Relaxed structures from a DFT study of SiMe3Cl adsorbed on bare Ru(0001)

They can include metastable forms and reference structures, such as a clean host or a free molecule. Learned potentials proposed many of the starting structures, and made any amorphous part.

A slab (C3ClH9Ru64Si), relaxed in r2SCAN+rVV10 with the first 32 atoms held:
78
Lattice="10.788 0 0 -5.394 9.3427 0 0 0 27" pbc="T T F"
Ru 0 1.557 5
Ru 2.697 1.557 5
Ru 5.394 1.557 5
Ru 8.091 1.557 5
Ru -1.349 3.893 5
Ru 1.349 3.893 5
Ru 4.045 3.893 5
Ru 6.743 3.893 5
Ru -2.697 6.229 5
Ru 0 6.229 5
Ru 2.697 6.229 5
Ru 5.394 6.229 5
Ru -4.045 8.564 5
Ru -1.349 8.564 5
Ru 1.349 8.564 5
Ru 4.045 8.564 5
Ru 1.349 0.779 7.126
Ru 4.045 0.779 7.126
Ru 6.743 0.779 7.126
Ru 9.44 0.779 7.126
Ru 0 3.114 7.126
Ru 2.697 3.114 7.126
Ru 5.394 3.114 7.126
Ru 8.091 3.114 7.126
Ru -1.349 5.45 7.126
Ru 1.349 5.45 7.126
Ru 4.045 5.45 7.126
Ru 6.743 5.45 7.126
Ru -2.697 7.786 7.126
Ru 0 7.786 7.126
Ru 2.697 7.786 7.126
Ru 5.394 7.786 7.126
Ru 0.011 1.551 9.249
Ru -1.339 3.887 9.243
Ru 1.359 3.887 9.249
Ru 4.056 3.886 9.242
Ru 6.75 3.887 9.25
Ru -2.688 6.226 9.249
Ru 2.708 6.224 9.244
Ru 5.401 6.224 9.247
Ru -4.034 8.559 9.242
Ru 1.356 8.56 9.242
Ru 4.055 8.558 9.245
Ru 2.705 1.552 9.253
Ru 5.401 1.553 9.251
Ru 8.098 1.55 9.25
Ru 0.01 6.226 9.25
Ru -1.341 8.561 9.252
Ru 1.33 0.776 11.294
Ru 4.052 0.775 11.346
Ru 6.776 0.782 11.289
Ru 9.443 0.773 11.296
Ru 0.002 3.112 11.293
Ru 2.69 3.131 11.295
Ru 5.417 3.135 11.292
Ru 8.095 3.109 11.296
Ru -1.342 5.449 11.296
Ru 4.052 5.447 11.297
Ru 6.743 5.45 11.298
Ru 1.355 5.451 11.295
Ru -2.703 7.756 11.293
Ru 0.014 7.756 11.289
Ru 2.7 7.784 11.298
Ru 5.4 7.782 11.297
H 2.32 3.448 13.841
Cl 4.365 0.611 13.866
H 0.888 0.763 13.89
C 2.782 3.256 14.819
H 3.762 3.737 14.826
C 1.306 0.535 14.879
H -3.957 8.796 14.945
Si 2.889 1.445 15.177
H 0.558 0.84 15.617
H 2.15 3.746 15.566
C 3.614 1.093 16.85
H 3.746 0.021 17.007
H 4.584 1.579 16.97
H 2.947 1.47 17.63

A slab (C3ClH9Ru64Si), relaxed in r2SCAN+rVV10 with the first 32 atoms held:
78
Lattice="10.788 0 0 -5.394 9.3427 0 0 0 27" pbc="T T F"
Ru 0 1.557 5
Ru 2.697 1.557 5
Ru 5.394 1.557 5
Ru 8.091 1.557 5
Ru -1.349 3.893 5
Ru 1.349 3.893 5
Ru 4.045 3.893 5
Ru 6.743 3.893 5
Ru -2.697 6.229 5
Ru 0 6.229 5
Ru 2.697 6.229 5
Ru 5.394 6.229 5
Ru -4.045 8.564 5
Ru -1.349 8.564 5
Ru 1.349 8.564 5
Ru 4.045 8.564 5
Ru 1.349 0.779 7.126
Ru 4.045 0.779 7.126
Ru 6.743 0.779 7.126
Ru 9.44 0.779 7.126
Ru 0 3.114 7.126
Ru 2.697 3.114 7.126
Ru 5.394 3.114 7.126
Ru 8.091 3.114 7.126
Ru -1.349 5.45 7.126
Ru 1.349 5.45 7.126
Ru 4.045 5.45 7.126
Ru 6.743 5.45 7.126
Ru -2.697 7.786 7.126
Ru 0 7.786 7.126
Ru 2.697 7.786 7.126
Ru 5.394 7.786 7.126
Ru 0.009 1.554 9.249
Ru 2.708 1.552 9.247
Ru 5.402 1.552 9.244
Ru -1.339 3.886 9.249
Ru 1.356 3.889 9.244
Ru 4.055 3.886 9.246
Ru 6.753 3.888 9.241
Ru 2.703 6.223 9.248
Ru 5.405 6.222 9.249
Ru -4.034 8.558 9.249
Ru -1.339 8.558 9.244
Ru 1.357 8.558 9.249
Ru 4.055 8.559 9.245
Ru 8.1 1.553 9.252
Ru -2.689 6.224 9.252
Ru 0.01 6.225 9.253
Ru 1.357 0.777 11.297
Ru 4.047 0.775 11.297
Ru 6.747 0.783 11.295
Ru 9.444 0.779 11.297
Ru 0.013 3.093 11.292
Ru 2.698 3.115 11.297
Ru 5.403 3.114 11.298
Ru 8.086 3.091 11.292
Ru -1.344 5.441 11.333
Ru 1.376 5.447 11.291
Ru 4.049 5.445 11.297
Ru 6.723 5.449 11.291
Ru -2.708 7.805 11.292
Ru 0.017 7.801 11.301
Ru 2.704 7.78 11.295
Ru 5.402 7.78 11.296
H -1.849 5.849 13.261
H -0.372 4.922 13.863
H 0.024 8.345 13.857
C -1.339 5.353 14.133
H -2.007 4.561 14.475
H -2.991 8.146 14.481
H 1.188 7.296 14.688
C 0.262 7.862 14.817
Si -1.149 6.776 15.34
C -2.745 7.711 15.458
H 0.444 8.663 15.538
H -3.57 7.06 15.752
H -2.678 8.527 16.18
Cl -0.695 5.947 17.181

A slab (C3ClH9Ru64Si), relaxed in r2SCAN+rVV10 with the first 32 atoms held:
78
Lattice="10.788 0 0 -5.394 9.3427 0 0 0 27" pbc="T T F"
Ru 0 1.557 5
Ru 2.697 1.557 5
Ru 5.394 1.557 5
Ru 8.091 1.557 5
Ru -1.349 3.893 5
Ru 1.349 3.893 5
Ru 4.045 3.893 5
Ru 6.743 3.893 5
Ru -2.697 6.229 5
Ru 0 6.229 5
Ru 2.697 6.229 5
Ru 5.394 6.229 5
Ru -4.045 8.564 5
Ru -1.349 8.564 5
Ru 1.349 8.564 5
Ru 4.045 8.564 5
Ru 1.349 0.779 7.126
Ru 4.045 0.779 7.126
Ru 6.743 0.779 7.126
Ru 9.44 0.779 7.126
Ru 0 3.114 7.126
Ru 2.697 3.114 7.126
Ru 5.394 3.114 7.126
Ru 8.091 3.114 7.126
Ru -1.349 5.45 7.126
Ru 1.349 5.45 7.126
Ru 4.045 5.45 7.126
Ru 6.743 5.45 7.126
Ru -2.697 7.786 7.126
Ru 0 7.786 7.126
Ru 2.697 7.786 7.126
Ru 5.394 7.786 7.126
Ru 2.712 1.561 9.223
Ru 8.093 1.55 9.246
Ru -1.339 3.887 9.242
Ru 1.355 3.883 9.25
Ru 4.054 3.892 9.246
Ru -2.697 6.223 9.243
Ru 0.009 6.224 9.244
Ru 2.708 6.229 9.244
Ru 5.395 6.219 9.249
Ru -1.344 8.559 9.225
Ru 1.367 8.552 9.245
Ru 0.009 1.546 9.255
Ru 5.401 1.554 9.253
Ru 6.75 3.891 9.257
Ru -4.04 8.558 9.256
Ru 4.053 8.558 9.265
Ru 1.33 0.795 11.305
Ru 4.038 0.769 11.309
Ru 6.737 0.794 11.272
Ru 0.019 3.14 11.292
Ru 2.691 3.122 11.287
Ru 5.407 3.124 11.29
Ru 8.079 3.14 11.281
Ru -1.351 5.403 11.281
Ru 1.359 5.441 11.289
Ru 4.023 5.418 11.294
Ru 6.749 5.413 11.284
Ru 2.678 7.745 11.285
Ru -2.67 7.782 11.304
Ru 0.018 7.781 11.315
Ru 9.426 0.804 11.365
Ru 5.401 7.757 11.359
H 8.434 1.091 13.148
H 5.367 6.885 13.206
Cl -1.301 8.524 13.245
Si 0.242 0.241 13.417
C 9.28 0.912 13.868
C 5.603 7.732 13.909
H -4.206 7.473 14.316
H 9.41 1.877 14.359
H 8.845 0.184 14.559
H 2.339 0.732 14.704
H 1.265 2.134 14.655
H 4.831 7.611 14.674
C 1.297 1.048 14.759
H 0.899 0.774 15.743

A slab (C3ClH9Ru64Si), relaxed in r2SCAN+rVV10 with the first 32 atoms held:
78
Lattice="10.788 0 0 -5.394 9.3427 0 0 0 27" pbc="T T F"
Ru 0 1.557 5
Ru 2.697 1.557 5
Ru 5.394 1.557 5
Ru 8.091 1.557 5
Ru -1.349 3.893 5
Ru 1.349 3.893 5
Ru 4.045 3.893 5
Ru 6.743 3.893 5
Ru -2.697 6.229 5
Ru 0 6.229 5
Ru 2.697 6.229 5
Ru 5.394 6.229 5
Ru -4.045 8.564 5
Ru -1.349 8.564 5
Ru 1.349 8.564 5
Ru 4.045 8.564 5
Ru 1.349 0.779 7.126
Ru 4.045 0.779 7.126
Ru 6.743 0.779 7.126
Ru 9.44 0.779 7.126
Ru 0 3.114 7.126
Ru 2.697 3.114 7.126
Ru 5.394 3.114 7.126
Ru 8.091 3.114 7.126
Ru -1.349 5.45 7.126
Ru 1.349 5.45 7.126
Ru 4.045 5.45 7.126
Ru 6.743 5.45 7.126
Ru -2.697 7.786 7.126
Ru 0 7.786 7.126
Ru 2.697 7.786 7.126
Ru 5.394 7.786 7.126
Ru 8.1 1.545 9.228
Ru 0.01 1.554 9.236
Ru 2.71 1.557 9.242
Ru 5.409 1.558 9.249
Ru -1.335 3.889 9.245
Ru 1.358 3.888 9.25
Ru -2.692 6.219 9.248
Ru 0.009 6.224 9.233
Ru 2.711 6.226 9.248
Ru 5.402 6.224 9.247
Ru -1.335 8.556 9.248
Ru 1.357 8.565 9.245
Ru 4.054 3.889 9.252
Ru 6.749 3.895 9.252
Ru -4.048 8.56 9.252
Ru 4.054 8.565 9.277
Ru 1.372 0.797 11.306
Ru 4.062 0.776 11.299
Ru 6.75 0.803 11.282
Ru 9.438 0.81 11.326
Ru -0.008 3.12 11.289
Ru 5.414 3.128 11.29
Ru 8.101 3.1 11.289
Ru 2.7 3.153 11.29
Ru -1.335 5.438 11.29
Ru 1.341 5.417 11.283
Ru 4.044 5.403 11.287
Ru 6.756 5.407 11.285
Ru -2.667 7.788 11.295
Ru 0.002 7.758 11.27
Ru 2.669 7.777 11.369
Ru 5.392 7.753 11.38
Cl 2.76 0.051 13.239
H 6.163 7.086 13.156
H 1.817 7.246 13.21
Si 4.037 8.816 13.385
C 5.435 7.575 13.861
C 2.423 7.9 13.889
H 1.717 8.641 14.269
H 4.97 6.728 14.367
H 6.101 8.114 14.537
H -0.25 1.325 14.625
H 8.785 1.552 14.607
C 9.579 0.811 14.71
H 2.713 7.207 14.685
H 9.509 0.348 15.701

A slab (C3ClH9Ru64Si), relaxed in rev-vdW-DF2 with the first 32 atoms held:
78
Lattice="10.8452 0 0 -5.4226 9.3922 0 0 0 27.1431" pbc="T T F"
Ru 0 1.565 5.026
Ru 2.711 1.565 5.026
Ru 5.423 1.565 5.026
Ru 8.134 1.565 5.026
Ru -1.356 3.914 5.026
Ru 1.356 3.914 5.026
Ru 4.066 3.914 5.026
Ru 6.779 3.914 5.026
Ru -2.711 6.262 5.026
Ru 0 6.262 5.026
Ru 2.711 6.262 5.026
Ru 5.423 6.262 5.026
Ru -4.066 8.609 5.026
Ru -1.356 8.609 5.026
Ru 1.356 8.609 5.026
Ru 4.066 8.609 5.026
Ru 1.356 0.783 7.164
Ru 4.066 0.783 7.164
Ru 6.779 0.783 7.164
Ru 9.49 0.783 7.164
Ru 0 3.131 7.164
Ru 2.711 3.131 7.164
Ru 5.423 3.131 7.164
Ru 8.134 3.131 7.164
Ru -1.356 5.479 7.164
Ru 1.356 5.479 7.164
Ru 4.066 5.479 7.164
Ru 6.779 5.479 7.164
Ru -2.711 7.827 7.164
Ru 0 7.827 7.164
Ru 2.711 7.827 7.164
Ru 5.423 7.827 7.164
Ru 0.007 1.56 9.301
Ru 2.718 1.561 9.298
Ru 5.427 1.56 9.297
Ru 8.142 1.561 9.296
Ru -1.346 3.908 9.297
Ru 1.362 3.908 9.29
Ru 4.072 3.908 9.298
Ru 6.786 3.909 9.291
Ru -2.704 6.262 9.296
Ru 0.009 6.258 9.293
Ru 2.717 6.259 9.292
Ru 5.43 6.258 9.295
Ru -4.061 8.606 9.301
Ru -1.351 8.606 9.29
Ru 1.363 8.604 9.293
Ru 4.074 8.605 9.291
Ru 1.352 0.777 11.408
Ru 4.099 0.784 11.351
Ru 6.78 0.777 11.357
Ru 9.47 0.78 11.355
Ru 5.425 3.128 11.357
Ru 8.139 3.131 11.355
Ru -0.012 3.151 11.352
Ru 2.732 3.154 11.352
Ru -1.35 5.479 11.359
Ru 1.358 5.473 11.359
Ru 4.066 5.479 11.357
Ru 6.784 5.477 11.355
Ru -2.697 7.8 11.352
Ru 0 7.828 11.359
Ru 2.715 7.825 11.359
Ru 5.413 7.804 11.356
Cl 1.683 0.956 13.93
H 9.055 0.757 14.014
H 5.175 7.45 14.007
C 9.467 0.994 15.012
C 5.593 7.682 15.004
H 9.572 2.087 15.082
H 6.589 7.219 15.068
Si 0.238 0.123 15.306
H 8.725 0.664 15.757
H 4.936 7.206 15.75
C 0.997 0.552 16.958
H 1.988 0.09 17.073
H 1.106 1.639 17.076
H 0.351 0.183 17.771

A slab (C3ClH9Ru64Si), relaxed in vdW-DF2 with the first 32 atoms held:
78
Lattice="11.1785 0 0 -5.5893 9.6809 0 0 0 27.9774" pbc="T T F"
Ru 0 1.613 5.181
Ru 2.795 1.613 5.181
Ru 5.589 1.613 5.181
Ru 8.384 1.613 5.181
Ru -1.398 4.034 5.181
Ru 1.398 4.034 5.181
Ru 4.191 4.034 5.181
Ru 6.987 4.034 5.181
Ru -2.795 6.455 5.181
Ru 0 6.455 5.181
Ru 2.795 6.455 5.181
Ru 5.589 6.455 5.181
Ru -4.191 8.874 5.181
Ru -1.398 8.874 5.181
Ru 1.398 8.874 5.181
Ru 4.191 8.874 5.181
Ru 1.398 0.807 7.384
Ru 4.191 0.807 7.384
Ru 6.987 0.807 7.384
Ru 9.782 0.807 7.384
Ru 0 3.227 7.384
Ru 2.795 3.227 7.384
Ru 5.589 3.227 7.384
Ru 8.384 3.227 7.384
Ru -1.398 5.647 7.384
Ru 1.398 5.647 7.384
Ru 4.191 5.647 7.384
Ru 6.987 5.647 7.384
Ru -2.795 8.068 7.384
Ru 0 8.068 7.384
Ru 2.795 8.068 7.384
Ru 5.589 8.068 7.384
Ru 0.008 1.608 9.589
Ru 2.799 1.609 9.587
Ru 5.593 1.609 9.582
Ru 8.391 1.609 9.58
Ru -1.389 4.029 9.582
Ru 1.403 4.028 9.575
Ru 4.197 4.029 9.582
Ru 6.993 4.03 9.576
Ru -2.789 6.454 9.581
Ru 0.008 6.451 9.579
Ru 2.799 6.451 9.578
Ru 5.596 6.451 9.58
Ru -4.186 8.873 9.589
Ru -1.393 8.871 9.576
Ru 1.404 8.869 9.578
Ru 4.199 8.871 9.575
Ru 4.221 0.807 11.698
Ru 6.988 0.801 11.704
Ru 9.762 0.804 11.7
Ru -0.011 3.245 11.699
Ru 2.812 3.248 11.699
Ru 5.59 3.225 11.704
Ru 8.389 3.226 11.702
Ru -1.392 5.648 11.705
Ru 1.399 5.641 11.706
Ru 4.191 5.647 11.703
Ru 6.99 5.647 11.703
Ru -2.782 8.043 11.7
Ru 5.579 8.046 11.7
Ru -0.001 8.069 11.705
Ru 2.799 8.067 11.705
Ru 1.394 0.802 11.752
H 9.409 0.803 14.611
Cl 1.699 0.959 14.587
H 5.365 7.75 14.62
C 9.781 1.012 15.619
C 5.732 7.965 15.628
H 9.884 2.096 15.721
H 6.712 7.494 15.737
Si 0.226 0.132 15.949
H 9.021 0.671 16.33
H 5.043 7.495 16.338
C 0.916 0.527 17.655
H 1.892 0.062 17.804
H 1.025 1.604 17.798
H 0.238 0.149 18.427

A slab (C3ClH9Ru64Si), relaxed in rev-vdW-DF2 with the first 32 atoms held:
78
Lattice="10.8452 0 0 -5.4226 9.3922 0 0 0 27.1431" pbc="T T F"
Ru 0 1.565 5.026
Ru 2.711 1.565 5.026
Ru 5.423 1.565 5.026
Ru 8.134 1.565 5.026
Ru -1.356 3.914 5.026
Ru 1.356 3.914 5.026
Ru 4.066 3.914 5.026
Ru 6.779 3.914 5.026
Ru -2.711 6.262 5.026
Ru 0 6.262 5.026
Ru 2.711 6.262 5.026
Ru 5.423 6.262 5.026
Ru -4.066 8.609 5.026
Ru -1.356 8.609 5.026
Ru 1.356 8.609 5.026
Ru 4.066 8.609 5.026
Ru 1.356 0.783 7.164
Ru 4.066 0.783 7.164
Ru 6.779 0.783 7.164
Ru 9.49 0.783 7.164
Ru 0 3.131 7.164
Ru 2.711 3.131 7.164
Ru 5.423 3.131 7.164
Ru 8.134 3.131 7.164
Ru -1.356 5.479 7.164
Ru 1.356 5.479 7.164
Ru 4.066 5.479 7.164
Ru 6.779 5.479 7.164
Ru -2.711 7.827 7.164
Ru 0 7.827 7.164
Ru 2.711 7.827 7.164
Ru 5.423 7.827 7.164
Ru 0.008 1.563 9.285
Ru 2.722 1.566 9.291
Ru 5.436 1.566 9.296
Ru 8.141 1.555 9.276
Ru -1.343 3.91 9.291
Ru 1.364 3.909 9.296
Ru 4.074 3.911 9.299
Ru 6.784 3.916 9.299
Ru -2.707 6.253 9.296
Ru 0.008 6.258 9.281
Ru 2.724 6.259 9.297
Ru 5.429 6.258 9.296
Ru -4.07 8.605 9.3
Ru -1.342 8.601 9.295
Ru 1.361 8.611 9.293
Ru 4.075 8.61 9.324
Ru 6.783 0.807 11.344
Ru 8.143 3.118 11.35
Ru 1.346 5.449 11.345
Ru 4.064 5.435 11.349
Ru 6.793 5.437 11.346
Ru 0.002 7.797 11.332
Ru 1.375 0.804 11.367
Ru 4.084 0.782 11.36
Ru 9.487 0.809 11.384
Ru -0.007 3.137 11.35
Ru 5.44 3.143 11.351
Ru 2.713 3.171 11.352
Ru -1.344 5.469 11.352
Ru -2.68 7.826 11.356
Ru 2.685 7.822 11.425
Ru 5.416 7.796 11.439
H 6.179 7.115 13.219
Cl 2.773 0.047 13.293
H 1.851 7.306 13.299
Si 4.067 8.889 13.473
C 5.463 7.627 13.935
C 2.448 7.975 13.985
H 1.728 8.723 14.348
H 4.986 6.784 14.456
H -4.693 8.163 14.605
H -0.218 1.359 14.701
H 8.86 1.584 14.715
C 9.664 0.84 14.803
H 2.734 7.288 14.799
H 9.612 0.369 15.8

A slab (C3ClH9Ru64Si), relaxed in vdW-DF2 with the first 32 atoms held:
78
Lattice="11.1785 0 0 -5.5893 9.6809 0 0 0 27.9774" pbc="T T F"
Ru 0 1.613 5.181
Ru 2.795 1.613 5.181
Ru 5.589 1.613 5.181
Ru 8.384 1.613 5.181
Ru -1.398 4.034 5.181
Ru 1.398 4.034 5.181
Ru 4.191 4.034 5.181
Ru 6.987 4.034 5.181
Ru -2.795 6.455 5.181
Ru 0 6.455 5.181
Ru 2.795 6.455 5.181
Ru 5.589 6.455 5.181
Ru -4.191 8.874 5.181
Ru -1.398 8.874 5.181
Ru 1.398 8.874 5.181
Ru 4.191 8.874 5.181
Ru 1.398 0.807 7.384
Ru 4.191 0.807 7.384
Ru 6.987 0.807 7.384
Ru 9.782 0.807 7.384
Ru 0 3.227 7.384
Ru 2.795 3.227 7.384
Ru 5.589 3.227 7.384
Ru 8.384 3.227 7.384
Ru -1.398 5.647 7.384
Ru 1.398 5.647 7.384
Ru 4.191 5.647 7.384
Ru 6.987 5.647 7.384
Ru -2.795 8.068 7.384
Ru 0 8.068 7.384
Ru 2.795 8.068 7.384
Ru 5.589 8.068 7.384
Ru -0.005 1.612 9.582
Ru 2.808 1.618 9.581
Ru 5.593 1.612 9.594
Ru 8.398 1.602 9.573
Ru -1.388 4.032 9.583
Ru 1.407 4.031 9.585
Ru 4.198 4.028 9.58
Ru 6.987 4.038 9.587
Ru -2.79 6.445 9.588
Ru 2.799 6.449 9.58
Ru 5.6 6.448 9.581
Ru 0.002 6.454 9.578
Ru -4.194 8.867 9.576
Ru -1.387 8.869 9.577
Ru 1.402 8.873 9.577
Ru 4.199 8.876 9.567
Ru 1.401 0.811 11.7
Ru 4.202 0.807 11.718
Ru 6.993 0.8 11.698
Ru 0.003 3.249 11.701
Ru 5.596 3.242 11.699
Ru 8.381 3.236 11.694
Ru 2.803 3.271 11.699
Ru -1.39 5.635 11.7
Ru 4.193 5.644 11.701
Ru 6.985 5.634 11.707
Ru 1.399 5.652 11.706
Ru 0.037 8.046 11.697
Ru 5.557 8.04 11.693
Ru -2.791 8.055 11.713
Ru 2.79 8.058 11.694
Ru 9.767 0.813 11.778
Cl -2.798 9.668 13.758
Si 9.693 0.894 14.339
H 7.173 0.69 14.659
H -0.468 3.186 14.729
H 7.689 2.375 14.813
H 5.532 8.514 14.755
H 0.763 1.925 14.905
H 3.811 8.115 14.862
C 7.967 1.341 15.039
C -0.282 2.173 15.1
C 4.559 8.878 15.098
H 7.99 1.23 16.13
H -0.428 2.187 16.187
H 4.608 8.978 16.189
